Relaxed crystal structures

KTiF4 (Immm), relaxed in r2SCAN+U:
{"group": "Immm", "cell": {"a": 4.048, "b": 8.402, "c": 12.246}, "sites": [["K", "4i", 0, 0, 0.3106], ["Ti", "4g", 0, 0.1939, 0], ["F", "4h", 0, 0.2952, 0.5], ["F", "4i", 0, 0, 0.1013], ["F", "8l", 0, 0.32, 0.1282]]}

TiF2 (Fm-3m), relaxed in r2SCAN+U:
{"group": "Fm-3m", "cell": {"a": 5.162}, "sites": [["Ti", "4a", 0, 0, 0], ["F", "8c", 0.25, 0.25, 0.25]]}

TiF2 (P42/mnm), relaxed in r2SCAN+U:
{"group": "P4_2/mnm", "cell": {"a": 4.874, "c": 3.377}, "sites": [["Ti", "2a", 0, 0, 0], ["F", "4f", 0.3045, 0.3045, 0]]}

TiF2 (Amm2), relaxed in r2SCAN+U:
{"group": "Amm2", "cell": {"a": 3.402, "b": 9.425, "c": 6.53}, "sites": [["Ti", "2a", 0, 0, 0], ["Ti", "4e", 0.5, 0.1567, 0.4941], ["F", "2a", 0, 0, 0.4694], ["F", "2b", 0.5, 0, 0.775], ["F", "4d", 0, 0.2207, 0.9157], ["F", "4e", 0.5, 0.1343, 0.1731]]}

TiF3 (Pm), relaxed in r2SCAN+U:
{"group": "Pm", "cell": {"a": 5.549, "b": 3.116, "c": 5.774, "beta": 118.07}, "sites": [["Ti", "1a", 0, 0, 0], ["Ti", "1b", 0.3022, 0.5, 0.656], ["F", "1a", 0.0293, 0, 0.3799], ["F", "1a", 0.323, 0, 0.8986], ["F", "1a", 0.5091, 0, 0.5944], ["F", "1b", 0.2313, 0.5, 0.1843], ["F", "1b", 0.7231, 0.5, 0.972], ["F", "1b", 0.9553, 0.5, 0.7057]]}

KTi2F7 (P2/m), relaxed in r2SCAN+U:
{"group": "P2/m", "cell": {"a": 6.014, "b": 4.01, "c": 6.174, "beta": 116.51}, "sites": [["K", "1a", 0, 0, 0], ["Ti", "2n", 0.3083, 0.5, 0.6958], ["F", "1h", 0.5, 0.5, 0.5], ["F", "2m", 0.2978, 0, 0.7013], ["F", "2n", 0.034, 0.5, 0.3294], ["F", "2n", 0.3368, 0.5, 0.0545]]}
